Relaxed point defects in Mg2Al3InTe4Se4 (P2)

Each is one defect in a periodic cell, named by the atoms that it adds and removes. Nearby atoms may have rearranged, and its site needn't be the most stable one. Unless it was free, the lattice is the bulk crystal's, which may come from another functional.

One interstitial Se atom (Al12In4Mg8Se17Te16, charge -3, atomic moments summing to 0.6 μB), loosely relaxed in r2SCAN+rVV10:
57
Lattice="0.1186 0 12.1702 0.0593 11.407 6.0851 -11.7978 0 5.8626" pbc="T T T"
Al -3.099 0.298 2.71
Te -1.387 1.711 4.275
Mg -5.859 0.087 5.902
Mg 0.053 0.079 6.003
In -2.855 3.25 6.005
In -8.869 3.168 6.156
Te -4.256 7.752 7.359
Se -7.14 4.697 7.503
Se -1.241 4.692 7.508
Te -4.47 1.74 7.65
Te -10.515 1.571 7.69
Se -1.021 10.013 8.226
Al -8.771 0.116 8.985
Al -2.837 0.163 8.995
Mg -8.771 6.019 9
Al -5.817 9.061 8.988
Mg -2.86 6.02 9.076
Te -1.166 1.857 10.089
Te -7.096 1.705 10.242
Se -4.513 4.635 10.445
Se -10.442 4.67 10.443
Se -4.246 10.221 10.363
Te -7.343 7.728 10.638
Te -1.305 7.486 10.882
In -8.764 3.193 11.861
Al -5.787 6 11.877
Al -11.708 6.077 11.942
In -2.949 2.981 12.172
Mg -5.494 0.349 12.255
Se -7.172 4.668 13.323
Te -10.058 7.471 13.435
Te -4.256 7.52 13.353
Se -7.427 10.141 13.543
Te -10.353 1.782 13.64
Se -1.141 4.522 13.745
Se -1.392 10.102 13.709
Te -4.787 2.286 14.301
Al -5.863 8.881 14.875
Al -8.781 0.192 15.036
Mg -8.694 5.749 15.105
Mg -2.767 5.933 15.138
Al -11.345 8.773 15.311
Se -4.414 10.156 16.205
Te -7.242 1.785 16.45
Se -10.33 4.537 16.712
Te -7.256 7.543 16.673
Se -9.859 10.118 16.669
Se -4.391 4.751 16.807
Te -1.358 7.687 16.865
Al -11.661 5.894 18.189
Al -5.706 6.118 18.241
Mg -0.246 11.395 18.251
Se -2.893 11.351 18.609
Te -10.088 7.616 19.44
Se -7.211 10.29 19.735
Al -11.634 8.981 21.039
Se -10.175 10.22 22.491

One interstitial Te atom (Al12In4Mg8Se16Te17, charge -2), loosely relaxed in r2SCAN+rVV10:
57
Lattice="0.1186 0 12.1702 0.0593 11.407 6.0851 -11.7978 0 5.8626" pbc="T T T"
Te -1.34 1.58 4.412
Se -4.365 4.533 4.703
Te -1.297 7.37 4.737
Mg -5.814 0.087 5.957
In -2.676 3.253 6.207
Te -4.301 7.665 7.281
Se -7.157 4.537 7.407
Te -10.375 1.614 7.59
Se -0.925 4.613 7.569
Te -4.357 1.657 7.744
Se -1.427 10.069 7.814
Al -8.702 0.129 8.94
Mg -2.531 6.14 8.857
Al -5.899 8.911 8.932
Mg -8.812 5.78 8.995
Al -2.859 11.399 9.149
Al -2.795 0.135 9.197
Se -10.728 4.345 9.989
Se -4.247 4.829 10.204
Te -7.117 1.73 10.284
Se -4.373 10.041 10.415
Te -1.424 1.781 10.639
Te -7.323 7.549 10.614
Te -1.309 7.66 10.841
In -9.224 2.869 11.627
Al -5.369 6.25 11.815
Al -11.174 5.818 11.943
In -3.255 3.493 12.267
Al 0.108 5.975 12.287
Mg 0.117 11.373 12.278
Se -8.879 5.108 12.728
Te -3.981 7.996 13.3
Te -10.187 7.946 13.411
Se -1.275 4.576 13.649
Te -5.709 4.587 13.681
Se -7.253 10.136 13.663
Te -4.341 1.388 13.806
Te -10.449 1.644 13.795
Se -1.29 10.109 13.988
Al -8.752 0.115 15.04
Mg -3.016 5.962 15.026
Al -5.671 8.908 15.018
Mg -8.951 6.029 15.074
Al -11.61 9.082 15.131
Te -7.117 1.735 16.332
Se -4.199 10.075 16.526
Se -10.013 10.22 16.525
Se -10.409 4.587 16.656
Te -7.176 7.492 16.651
In -8.712 3.18 18.072
Mg -5.764 11.354 18.113
Al -5.679 5.943 18.167
Mg 0.116 11.404 18.252
Te -10.061 7.558 19.453
Se -7.358 10.097 19.711
Al -11.568 8.829 21.196
Se -10.033 10.125 22.55

One interstitial Te atom (Al12In4Mg8Se16Te17, charge -1, atomic moments summing to 0.6 μB), loosely relaxed in r2SCAN+rVV10:
57
Lattice="0.1186 0 12.1702 0.0593 11.407 6.0851 -11.7978 0 5.8626" pbc="T T T"
Al -2.98 0.108 3.055
Te -1.344 1.638 4.384
Se -4.313 4.562 4.776
Te -1.266 7.401 4.78
Mg -5.858 0.152 5.953
Mg 0.032 11.356 6.098
In -2.64 3.237 6.261
Te -4.286 7.667 7.324
Se -7.163 4.55 7.41
Te -10.389 1.62 7.587
Se -0.892 4.614 7.602
Te -4.377 1.67 7.763
Se -1.508 10.138 7.808
Al -8.737 0.11 8.929
Mg -2.546 6.099 8.869
Mg -8.826 5.811 8.963
Al -5.867 8.931 8.973
Al -2.821 0.111 9.171
Se -10.707 4.376 10.016
Se -4.23 4.681 10.21
Te -7.144 1.71 10.264
Se -4.362 10.115 10.451
Te -1.321 1.708 10.559
Te -7.319 7.538 10.624
Te -1.367 7.655 10.837
In -9.227 2.871 11.633
Al -5.416 6.12 11.703
Al -11.125 5.815 11.98
In -3.016 3.386 12.165
Mg 0.055 11.336 12.231
Se -8.817 5.091 12.786
Te -4.055 7.798 13.357
Te -10.213 7.955 13.404
Se -1.209 4.571 13.643
Se -7.261 10.137 13.643
Te -4.425 1.52 13.728
Te -10.479 1.599 13.743
Te -5.542 4.76 13.846
Se -1.383 10.052 13.93
Al -8.763 0.121 15.022
Al -5.713 8.919 15.032
Mg -8.978 6.065 15.106
Al -11.695 9.087 15.099
Mg -2.822 5.942 15.161
Te -7.151 1.773 16.308
Se -4.199 10.05 16.522
Se -10.067 10.191 16.487
Se -10.428 4.583 16.636
Te -7.193 7.516 16.685
In -8.73 3.205 18.079
Al -11.675 6.001 18.113
Mg -5.794 11.335 18.074
Al -5.678 5.97 18.193
Te -10.068 7.588 19.428
Se -7.324 10.1 19.74
Al -11.599 8.837 21.159
Se -10.039 10.108 22.51

One interstitial Te atom (Al12In4Mg8Se16Te17, charge -3, atomic moments summing to 0.5 μB), relaxed in r2SCAN+rVV10:
57
Lattice="0.1186 0 12.1702 0.0593 11.407 6.0851 -11.7978 0 5.8626" pbc="T T T"
Al -2.911 0.107 3.004
Te -1.351 1.635 4.416
Se -4.415 4.57 4.645
Te -1.378 7.539 4.747
Mg -5.762 0.017 6.068
In -2.754 3.273 6.173
Se -7.15 4.593 7.436
Te -4.249 7.602 7.352
Se -0.991 4.621 7.506
Te -10.334 1.602 7.576
Te -4.357 1.683 7.802
Se -1.421 10.109 7.812
Al -8.664 0.138 8.989
Mg -2.61 5.992 8.963
Al -5.801 8.896 9.01
Mg -8.824 5.845 9.065
Al -2.775 0.104 9.153
Se -10.961 4.619 9.656
Te -7.15 1.779 10.311
Se -4.345 4.719 10.425
Se -10.11 9.988 10.39
Se -4.274 10.114 10.422
Te -1.224 1.68 10.529
Te -7.255 7.545 10.669
Te -1.346 7.617 10.831
In -9.71 2.707 11.226
Al -11.306 5.846 11.79
Mg -5.858 0.044 12.036
Mg -11.674 11.308 11.969
Mg -11.59 0.174 12.12
In -2.95 3.252 12.065
Al -5.504 6.115 12.058
Se -9.162 4.949 12.435
Te -4.027 7.897 13.384
Te -10.198 7.839 13.462
Se -1.293 4.602 13.55
Se -7.246 10.083 13.716
Te -4.378 1.594 13.797
Te -6.19 4.605 13.94
Se -1.273 10.154 13.874
Te -10.231 1.688 13.957
Mg -8.606 5.868 14.804
Al -8.693 0.058 15.131
Mg -2.874 6.001 15.116
Al -5.676 8.903 15.121
Al -11.615 9.057 15.138
Te -7.048 1.635 16.472
Se -10.054 10.243 16.527
Se -10.268 4.649 16.595
Se -4.178 10.125 16.576
Te -7.236 7.582 16.748
In -8.672 3.211 18.082
Al -11.611 5.994 18.076
Al -5.7 5.995 18.163
Te -10.042 7.622 19.407
Se -7.24 10.092 19.793
Al -11.58 8.863 21.124

One interstitial Mg atom (Al12In4Mg9Se16Te16, charge +2), relaxed in r2SCAN+rVV10:
57
Lattice="0.1186 0 12.1702 0.0593 11.407 6.0851 -11.7978 0 5.8626" pbc="T T T"
Al -3.027 0.078 2.893
Mg 0.011 3.319 3.016
Te -1.495 1.558 4.487
Mg -5.89 0.017 5.946
In -3.03 3.287 6.099
Al -0.023 6.043 6.109
Te -4.336 7.589 7.33
Te -10.287 1.554 7.405
Se -7.165 4.567 7.408
Se -1.268 4.57 7.53
Te -4.544 1.679 7.74
Se -1.491 10.113 7.685
Mg -8.709 6.006 8.891
Al -8.756 0.074 9
Al -2.9 0.11 9.038
Al -5.871 8.91 8.977
Mg -2.9 5.948 9.057
Al 0.066 8.918 9.099
Te -7.189 1.734 10.25
Te -1.282 1.726 10.34
Se -4.309 10.093 10.39
Se -10.341 4.683 10.527
Se -4.534 4.591 10.56
Te -7.378 7.618 10.672
Te -1.451 7.606 10.765
Mg -5.83 0.031 12.031
In -2.939 3.135 12.014
Al -5.831 5.996 12.03
In -8.718 3.128 12.051
Te -10.211 7.605 13.299
Te -4.288 7.62 13.391
Se -7.13 4.594 13.502
Se -1.32 4.686 13.54
Te -10.384 1.723 13.723
Se -7.357 10.093 13.67
Te -4.473 1.738 13.811
Se -1.434 10.08 13.782
Al -8.763 0.111 15.025
Mg -8.768 5.944 15.008
Al -5.796 8.91 15.084
Mg -2.959 6.006 15.172
Al 0.125 8.894 15.187
Te -7.123 1.681 16.329
Se -10.175 10.111 16.377
Se -10.399 4.567 16.534
Se -4.241 10.111 16.494
Se -4.5 4.566 16.657
Te -7.328 7.586 16.731
Te -1.416 7.586 16.84
In -8.635 3.288 17.968
Al -11.638 6.045 17.954
Al -5.773 6.012 18.117
Mg -11.607 11.36 18.109
Mg 0.061 11.361 18.122
Te -10.13 7.592 19.393
Se -7.304 10.113 19.737
Se -10.111 10.082 22.451

One interstitial Al atom (Al13In4Mg8Se16Te16, charge +3), loosely relaxed in r2SCAN+rVV10:
57
Lattice="0.1186 0 12.1702 0.0593 11.407 6.0851 -11.7978 0 5.8626" pbc="T T T"
Al -3.049 0.072 2.867
Al -0.005 3.246 3.027
Te -1.483 1.64 4.458
Mg -5.908 0.008 5.947
In -3.087 3.353 6.109
Al -0.095 6.05 6.091
Te -4.35 7.616 7.342
Se -7.139 4.593 7.429
Te -10.322 1.639 7.457
Se -1.293 4.574 7.533
Te -4.538 1.674 7.709
Se -1.486 10.111 7.707
Mg -8.718 6.016 8.87
Al -8.758 0.074 9.042
Al -2.909 0.121 9.039
Al -5.889 8.924 8.991
Mg -2.911 5.97 9.068
Al 0.058 8.881 9.115
Te -7.178 1.754 10.234
Te -1.288 1.738 10.35
Se -10.462 4.613 10.42
Se -4.299 10.1 10.401
Se -4.514 4.597 10.591
Te -7.399 7.61 10.68
Te -1.445 7.575 10.811
Mg -5.844 0.037 12.036
In -8.737 3.09 12.037
In -2.957 3.104 12.034
Al -5.845 5.997 12.036
Te -10.238 7.569 13.282
Te -4.303 7.617 13.395
Se -7.177 4.591 13.473
Te -10.413 1.748 13.73
Se -1.237 4.615 13.673
Se -7.403 10.104 13.664
Te -4.505 1.749 13.835
Se -1.443 10.099 13.78
Al -8.787 0.133 15.038
Mg -8.787 5.94 15.01
Al -5.82 8.922 15.078
Mg -2.974 6.028 15.205
Al 0.117 8.929 15.205
Te -7.159 1.692 16.368
Se -10.196 10.113 16.381
Se -4.266 10.131 16.484
Se -10.412 4.568 16.558
Se -4.544 4.589 16.647
Te -7.358 7.606 16.726
Te -1.448 7.634 16.846
In -8.612 3.356 17.983
Al -11.594 6.051 18.006
Al -5.787 6.056 18.118
Mg -11.599 11.366 18.122
Mg 0.03 11.378 18.141
Te -10.121 7.637 19.415
Se -7.319 10.14 19.755
Se -10.122 10.114 22.484

One interstitial Al atom (Al13In4Mg8Se16Te16, charge +2, atomic moments summing to 0.5 μB), loosely relaxed in r2SCAN+rVV10:
57
Lattice="0.1186 0 12.1702 0.0593 11.407 6.0851 -11.7978 0 5.8626" pbc="T T T"
Al -3.034 0.09 2.864
Al -0.001 3.426 3.029
Te -1.45 1.645 4.416
Mg -5.908 0.016 5.951
In -3.046 3.313 6.08
Al -0.047 6.023 6.096
Te -4.351 7.625 7.334
Se -7.17 4.594 7.425
Te -10.362 1.643 7.498
Se -1.298 4.576 7.534
Te -4.541 1.684 7.713
Se -1.488 10.102 7.698
Mg -8.748 5.99 8.918
Al -8.777 0.086 9.044
Al -2.907 0.111 9.023
Al -5.883 8.919 9.007
Mg -2.943 5.955 9.058
Al 0.052 8.883 9.113
Te -7.202 1.726 10.288
Te -1.322 1.729 10.336
Se -4.298 10.117 10.402
Se -4.677 4.626 10.466
Se -10.343 4.574 10.567
Te -7.416 7.634 10.692
Te -1.469 7.572 10.789
In -3.052 3.184 11.914
Al -5.847 6.023 12.036
In -8.638 3.165 12.162
Te -10.227 7.573 13.299
Te -4.276 7.629 13.384
Se -1.342 4.57 13.527
Se -7.028 4.625 13.601
Te -10.374 1.728 13.745
Se -7.397 10.115 13.674
Te -4.487 1.726 13.781
Se -1.431 10.097 13.759
Mg -8.756 5.949 15.024
Al -8.785 0.113 15.058
Al -5.813 8.913 15.067
Mg -2.941 5.994 15.165
Al 0.115 8.92 15.195
Te -7.154 1.693 16.366
Se -10.202 10.103 16.385
Se -4.254 10.108 16.469
Se -10.399 4.572 16.551
Se -4.521 4.594 16.654
Te -7.346 7.622 16.744
Te -1.426 7.597 16.839
In -8.649 3.312 18.005
Al -11.648 6.02 17.991
Al -5.787 6.044 18.124
Mg -11.595 11.4 18.108
Mg -5.786 11.403 18.122
Mg 0.017 11.403 18.143
Te -10.144 7.591 19.413
Se -7.324 10.112 19.774
Se -10.142 10.103 22.495

One interstitial In atom (Al12In5Mg8Se16Te16, charge +3), loosely relaxed in r2SCAN+rVV10:
57
Lattice="0.1186 0 12.1702 0.0593 11.407 6.0851 -11.7978 0 5.8626" pbc="T T T"
Al -3.052 0.061 2.843
In 0.024 3.184 2.993
Te -1.544 1.535 4.532
Mg -5.877 0.015 5.925
In -3.067 3.365 6.107
Al -0.045 6.065 6.084
Te -10.212 1.536 7.318
Te -4.32 7.614 7.313
Se -7.122 4.586 7.397
Se -1.254 4.579 7.513
Te -4.527 1.679 7.705
Se -1.472 10.123 7.678
Mg -8.671 6.042 8.84
Al -8.706 0.057 9.005
Al -2.88 0.129 9.019
Mg -2.885 5.972 9.04
Al -5.871 8.92 8.959
Al 0.08 8.906 9.083
Te -7.164 1.76 10.212
Te -1.259 1.757 10.312
Se -4.293 10.087 10.376
Se -4.518 4.609 10.541
Se -10.332 4.691 10.474
Te -7.377 7.631 10.663
Te -1.438 7.608 10.766
Mg -5.822 0.04 12.007
In -8.685 3.116 12.045
In -2.952 3.122 11.981
Al -5.821 6.008 12.011
Te -10.204 7.606 13.26
Te -4.263 7.627 13.358
Se -7.119 4.606 13.483
Se -1.3 4.698 13.549
Se -7.342 10.086 13.644
Te -10.379 1.755 13.715
Te -4.478 1.759 13.802
Se -1.422 10.093 13.762
Al -8.757 0.129 15.008
Mg -8.756 5.966 14.979
Al -5.768 8.914 15.062
Mg -2.964 6.045 15.186
Al 0.143 8.911 15.168
Te -7.105 1.684 16.311
Se -10.168 10.128 16.348
Se -10.387 4.576 16.512
Se -4.225 10.131 16.471
Se -4.513 4.586 16.624
Te -7.32 7.609 16.705
Te -1.411 7.626 16.826
In -8.565 3.368 17.909
Al -11.591 6.069 17.939
Al -5.759 6.051 18.095
Mg -11.546 11.342 18.131
Mg 0.019 11.34 18.065
Te -10.103 7.627 19.37
Se -7.298 10.133 19.719
Se -10.094 10.095 22.438

One interstitial In atom (Al12In5Mg8Se16Te16, charge +1), relaxed in r2SCAN+rVV10:
57
Lattice="0.1186 0 12.1702 0.0593 11.407 6.0851 -11.7978 0 5.8626" pbc="T T T"
Al -2.875 0.045 3.079
Te -1.326 1.751 4.311
Se -4.31 4.799 4.877
Mg -5.864 0.148 5.969
In -2.734 3.172 6.222
Te -4.301 7.728 7.402
Se -7.187 4.622 7.48
Te -10.393 1.75 7.594
Se -1.15 4.664 7.649
Te -4.469 1.731 7.785
Se -1.394 10.117 7.775
Al -8.806 0.144 8.909
Mg -8.842 5.969 8.965
Al -5.845 9.013 9.039
Al -2.866 0.104 9.058
Mg -2.888 5.991 9.08
Te -7.193 1.729 10.238
Te -1.24 1.689 10.365
Se -10.545 4.637 10.415
Se -4.296 10.135 10.512
Se -4.514 4.573 10.577
Te -7.379 7.648 10.634
Te -1.402 7.608 10.792
In -8.95 3.133 11.822
Mg -11.735 0.038 11.927
Al -11.73 6.056 11.965
Al -5.814 6.056 11.961
In -2.796 3.22 12.057
Se -7.433 4.741 13.281
Te -10.15 7.657 13.309
Te -4.254 7.611 13.386
Te -4.276 1.272 13.518
Se -1.169 4.572 13.612
Se -7.34 10.156 13.62
Te -10.397 1.753 13.695
Se -1.387 10.108 13.787
In -4.962 4.039 14.41
Al -8.732 0.231 15.022
Al -11.647 8.917 15.02
Al -5.789 8.925 15.005
Mg -8.859 5.995 15.087
Mg -2.704 6.034 15.129
Te -7.065 1.843 16.312
Se -10.101 10.143 16.411
Se -4.236 10.059 16.435
Se -10.385 4.577 16.584
Te -7.263 7.587 16.715
Te -1.334 7.684 16.882
Mg -11.673 0.062 18.041
Al -11.668 6.003 18.04
Mg -5.929 11.242 17.959
In -8.681 3.271 18.084
Al -5.774 6.116 18.296
Te -10.119 7.618 19.402
Se -7.334 10.137 19.796
Al -11.592 8.98 21.079
Se -10.046 10.205 22.483

One interstitial In atom (Al12In5Mg8Se16Te16, charge +2, atomic moments summing to 0.6 μB), loosely relaxed in r2SCAN+rVV10:
57
Lattice="0.1186 0 12.1702 0.0593 11.407 6.0851 -11.7978 0 5.8626" pbc="T T T"
Al -3.026 0.088 2.841
In 0.028 3.452 2.989
Te -1.5 1.524 4.491
Mg -5.879 0.018 5.925
In -3.009 3.303 6.087
Al 0.026 6.055 6.144
Te -4.326 7.615 7.294
Te -10.256 1.513 7.355
Se -7.152 4.569 7.385
Se -1.254 4.579 7.534
Se -1.481 10.127 7.647
Te -4.526 1.675 7.711
Mg -8.681 6 8.899
Al -5.868 8.916 8.95
Al -8.732 0.086 9.012
Al -2.882 0.097 9.001
Mg -2.901 5.98 9.024
Al 0.081 8.963 9.081
Te -7.162 1.745 10.256
Te -1.288 1.735 10.287
Se -4.306 10.113 10.346
Se -4.627 4.641 10.448
Se -10.15 4.733 10.712
Te -7.378 7.661 10.664
Te -1.454 7.651 10.717
In -3.055 3.127 11.856
Mg -5.819 0.003 12.01
Al -5.818 6.042 12.01
In -8.583 3.125 12.167
Se -1.49 4.733 13.314
Te -10.183 7.652 13.306
Te -4.258 7.661 13.357
Se -7.013 4.644 13.572
Te -10.353 1.735 13.735
Se -7.333 10.111 13.675
Te -4.476 1.745 13.764
Se -1.405 10.07 13.755
Al -8.754 0.102 15.023
Mg -8.741 5.977 15.001
Mg -2.961 6.001 15.126
Al -5.769 8.914 15.07
Al 0.14 8.871 15.164
Te -7.105 1.681 16.308
Se -10.156 10.126 16.379
Se -10.383 4.573 16.493
Se -4.206 10.103 16.477
Se -4.484 4.567 16.642
Te -7.308 7.613 16.728
Te -1.38 7.532 16.811
In -8.624 3.299 17.941
Al -11.665 6.051 17.879
Al -5.758 6.019 18.098
Mg -11.566 11.373 18.119
Mg 0.042 11.366 18.068
Te -10.142 7.529 19.38
Se -7.315 10.105 19.716
Se -10.112 10.07 22.435

Se in place of one Mg atom (Al12In4Mg7Se17Te16, charge -2), loosely relaxed in r2SCAN+rVV10:
56
Lattice="0.1186 0 12.1702 0.0593 11.407 6.0851 -11.7978 0 5.8626" pbc="T T T"
Al -2.891 0.099 3.016
Te -1.31 1.743 4.346
Mg -5.902 0.053 6.021
In -8.836 3.079 6.041
In -2.928 3.145 6.098
Te -4.306 7.587 7.371
Te -10.523 1.49 7.456
Se -7.151 4.552 7.473
Se -1.284 4.673 7.498
Te -4.419 1.588 7.814
Se -1.477 10.028 7.878
Al -8.899 0.155 8.919
Mg -8.764 5.947 8.96
Al -5.804 8.947 9.02
Mg -2.901 5.954 9.115
Al 0.082 8.904 9.215
Al -2.705 0.081 9.282
Te -1.11 2.393 9.968
Te -7.204 1.698 10.238
Se -10.409 4.619 10.49
Se -4.308 10.153 10.472
Se -4.565 4.627 10.599
Te -7.36 7.638 10.674
Te -1.397 7.509 10.861
Se -1.469 0.197 11.316
In -8.731 3.228 11.942
Al -11.706 6.058 11.93
Mg -11.715 0.074 11.958
Mg -5.716 0.103 12.016
In -2.745 3.31 12.029
Al -5.823 6.034 12.052
Te -10.18 7.581 13.397
Se -7.121 4.601 13.49
Te -4.273 7.577 13.48
Te -10.215 1.688 13.665
Se -1.16 4.601 13.701
Se -7.397 10.107 13.686
Te -4.299 1.758 13.762
Se -1.319 10.147 13.839
Al -8.633 0.103 15.062
Mg -8.733 5.898 15.064
Al -5.866 8.893 15.08
Mg -2.763 5.976 15.217
Te -7.052 1.764 16.387
Se -10.132 10.108 16.457
Se -4.338 10.054 16.456
Se -10.233 4.631 16.717
Se -4.388 4.601 16.741
Te -7.309 7.54 16.775
Te -1.302 7.678 16.868
Al -11.609 5.992 18.138
Al -5.749 5.969 18.184
Te -10.088 7.627 19.48
Se -7.156 10.165 19.728
Al -11.499 9.089 21.163
Se -9.953 10.236 22.515

Se in place of one Mg atom (Al12In4Mg7Se17Te16, charge -4), relaxed in r2SCAN+rVV10:
56
Lattice="0.1186 0 12.1702 0.0593 11.407 6.0851 -11.7978 0 5.8626" pbc="T T T"
Al -2.903 0.076 3.059
Se -0.13 4.635 4.422
Te -1.271 1.364 4.586
Mg -5.827 0.069 5.953
In -2.801 3.141 6.103
Al -0.419 6.138 6.207
Te -4.319 7.622 7.435
Se -7.092 4.746 7.451
Te -10.315 1.77 7.575
Se -1.397 10.199 7.714
Te -4.472 1.693 7.781
Se -1.39 4.603 7.783
Al -8.632 0.188 8.842
Al -2.842 0.083 9.073
Mg -2.999 5.978 9.227
Al -5.871 8.809 9.173
Te -1.196 1.684 10.339
Te -7.257 1.704 10.354
Se -4.261 10.066 10.486
Se -4.582 4.565 10.651
Te -7.338 7.358 10.673
Te -1.337 7.617 10.745
In -8.948 3.974 11.546
In -2.837 3.184 11.984
Mg -5.872 0.138 12.096
Al -5.77 5.99 12.247
Te -10.23 7.429 13.243
Se -1.223 4.641 13.349
Te -10.155 1.652 13.481
Te -4.055 7.474 13.574
Se -7.247 10.054 13.59
Se -6.961 4.517 13.661
Te -4.301 1.706 13.844
Se -1.37 9.994 13.95
Al -11.655 8.88 14.887
Al -8.777 0.166 15.034
Mg -8.613 5.894 15.01
Al -5.656 8.904 15.026
Mg -2.266 5.848 15.434
Se -10.06 10.147 16.131
Te -7.14 1.725 16.412
Se -4.307 10.223 16.52
Se -4.203 4.599 16.721
Se -10.242 4.75 16.693
Te -7.139 7.578 16.693
Te -1.604 8.028 17.113
Mg -11.58 0.067 17.988
Al -5.629 5.944 18.133
In -8.553 3.377 18.162
Al -11.456 6.233 18.207
Mg -11.399 11.027 18.235
Te -9.948 8.296 18.945
Se -7.128 10.18 19.925
Se -10.694 6.334 20.912
Al -11.537 8.675 21.17
Se -10.014 10.076 22.515

Se in place of one Mg atom (Al12In4Mg7Se17Te16, charge +1, atomic moments summing to 0.6 μB), relaxed in r2SCAN+rVV10:
56
Lattice="0.1186 0 12.1702 0.0593 11.407 6.0851 -11.7978 0 5.8626" pbc="T T T"
Al -2.969 0.13 2.973
Te -1.358 1.717 4.311
Mg -5.874 0.111 5.955
In -2.922 3.253 6.002
Mg 0.046 0.083 6.082
Al -0.043 6.101 6.19
Se -6.967 4.56 7.286
Te -4.302 7.613 7.336
Te -10.414 1.771 7.64
Se -1.302 4.606 7.57
Te -4.463 1.728 7.723
Se -1.459 10.142 7.726
Al -8.815 0.157 8.939
Al -5.869 8.958 8.898
Al -2.859 0.143 9.058
Mg -2.9 5.966 9.109
Se -8.538 5.594 9.294
Te -7.204 1.763 10.249
Te -1.265 1.729 10.399
Se -4.363 10.097 10.398
Se -10.537 4.613 10.642
Se -4.516 4.573 10.601
Te -7.408 7.546 10.667
Te -1.411 7.62 10.806
Mg -5.824 0.081 12.013
In -8.778 3.172 12.03
In -2.842 3.21 12.115
Al -5.785 5.934 12.1
Te -10.197 7.639 13.358
Te -4.287 7.634 13.389
Se -7.146 4.578 13.523
Se -1.187 4.589 13.619
Se -7.352 10.148 13.632
Te -10.389 1.734 13.734
Te -4.444 1.717 13.806
Se -1.386 10.12 13.792
Mg -8.762 5.944 15.049
Al -11.707 8.969 15.018
Al -8.758 0.169 15.054
Mg -2.785 5.985 15.096
Al -5.802 8.961 15.057
Te -7.134 1.758 16.354
Se -10.141 10.151 16.426
Se -4.247 10.143 16.473
Se -10.36 4.594 16.583
Se -4.391 4.609 16.587
Te -7.306 7.635 16.721
Te -1.389 7.645 16.847
Mg -11.676 0.086 18.044
Al -11.674 5.99 18.034
Al -5.675 6.056 18.004
In -8.694 3.247 18.092
Te -10.076 7.579 19.431
Se -7.33 10.157 19.727
Al -11.623 8.949 21.079
Se -10.076 10.139 22.502

Se in place of one Mg atom (Al12In4Mg7Se17Te16, charge -1, atomic moments summing to 0.6 μB), loosely relaxed in r2SCAN+rVV10:
56
Lattice="0.1186 0 12.1702 0.0593 11.407 6.0851 -11.7978 0 5.8626" pbc="T T T"
Al -2.864 0.076 3.018
Te -1.309 1.744 4.346
Mg -5.884 0.061 6.016
In -8.829 3.086 6.055
In -2.923 3.16 6.081
Te -4.313 7.616 7.36
Te -10.518 1.511 7.474
Se -7.135 4.547 7.476
Se -1.304 4.7 7.502
Te -4.4 1.6 7.828
Se -1.435 10.05 7.846
Al -8.891 0.16 8.922
Mg -8.761 5.908 8.973
Al -5.811 8.951 9.027
Mg -2.904 6.008 9.11
Te -1.175 2.446 9.904
Te -7.224 1.708 10.268
Se -10.423 4.601 10.502
Se -4.298 10.148 10.469
Se -4.527 4.638 10.618
Te -7.371 7.632 10.672
Te -1.382 7.531 10.854
Se -1.355 0.255 11.192
Mg -11.712 0.056 11.929
Al -11.69 6.062 11.942
Mg -5.775 0.088 12.03
In -8.748 3.241 11.982
In -2.74 3.362 12.101
Al -5.827 6.035 12.074
Te -10.159 7.578 13.398
Se -7.106 4.587 13.514
Te -4.266 7.583 13.482
Te -10.264 1.679 13.689
Te -4.273 1.707 13.738
Se -1.131 4.618 13.729
Se -7.368 10.123 13.696
Se -1.323 10.084 13.778
Al -8.675 0.115 15.1
Mg -8.728 5.894 15.073
Al -11.693 8.913 15.063
Al -5.843 8.903 15.09
Mg -2.782 5.974 15.228
Al -2.665 11.403 15.267
Te -7.068 1.758 16.389
Se -10.109 10.101 16.456
Se -4.304 10.061 16.497
Se -10.26 4.6 16.704
Se -4.405 4.589 16.735
Te -7.299 7.551 16.779
Te -1.312 7.666 16.878
Al -11.609 5.999 18.124
Al -5.744 5.974 18.185
Te -10.055 7.602 19.472
Se -7.208 10.163 19.771
Al -11.528 9.006 21.12
Se -10.078 10.245 22.536

Se in place of one Mg atom (Al12In4Mg7Se17Te16, charge -3, atomic moments summing to 0.6 μB), loosely relaxed in r2SCAN+rVV10:
56
Lattice="0.1186 0 12.1702 0.0593 11.407 6.0851 -11.7978 0 5.8626" pbc="T T T"
Al -2.955 0.064 3.058
Te -1.336 1.709 4.361
Mg -5.935 0.044 5.993
In -8.856 3.068 6.064
In -2.938 3.159 6.066
Se -1.288 4.693 7.447
Te -4.29 7.578 7.408
Te -10.529 1.525 7.531
Se -7.157 4.574 7.463
Te -4.464 1.603 7.753
Se -1.47 10.069 7.901
Al -8.894 0.144 8.935
Mg -8.765 5.977 8.939
Al -5.815 8.921 9.05
Al -2.711 0.13 9.189
Mg -2.916 5.86 9.156
Al 0.055 8.901 9.234
Te -1.105 2.356 9.699
Te -7.152 1.645 10.229
Se -10.383 4.627 10.465
Se -4.316 10.08 10.536
Se -4.616 4.579 10.578
Te -7.395 7.642 10.695
Te -1.396 7.465 10.865
Se -1.531 0.273 11.248
In -8.658 3.239 11.879
Al -11.682 6.069 11.9
Mg -11.709 0.081 11.978
Mg -5.666 0.064 12.049
Al -5.813 6.005 12.009
In -2.628 3.197 12.071
Te -10.189 7.564 13.43
Se -7.119 4.613 13.485
Te -4.287 7.552 13.474
Te -10.14 1.718 13.602
Se -7.423 10.095 13.668
Se -1.336 10.116 13.797
Te -4.385 1.687 13.878
Se -1.049 4.664 13.867
Al -8.606 0.126 15.038
Mg -8.756 5.851 15.086
Al -5.879 8.881 15.054
Mg -2.713 6.035 15.231
Te -7.067 1.799 16.399
Se -4.34 10.063 16.393
Se -10.138 10.098 16.468
Se -4.375 4.649 16.723
Se -10.269 4.631 16.77
Te -7.316 7.529 16.764
Te -1.286 7.744 16.914
Al -11.61 6.008 18.225
Al -5.736 5.987 18.188
Te -10.071 7.699 19.491
Se -7.154 10.129 19.739
Al -11.51 9.141 21.175
Se -9.976 10.331 22.511
